Relaxed structures: bilayer MnTe2

The layers stand free in vacuum.

One layer alone (MnTe2), relaxed in r2SCAN+rVV10:
3
Lattice="3.8496 0 0 -1.9248 3.3338 0 0 0 25.92" pbc="T T F"
Te 0 2.223 14.475
Mn 0 0 16.018
Te 1.925 1.111 17.561
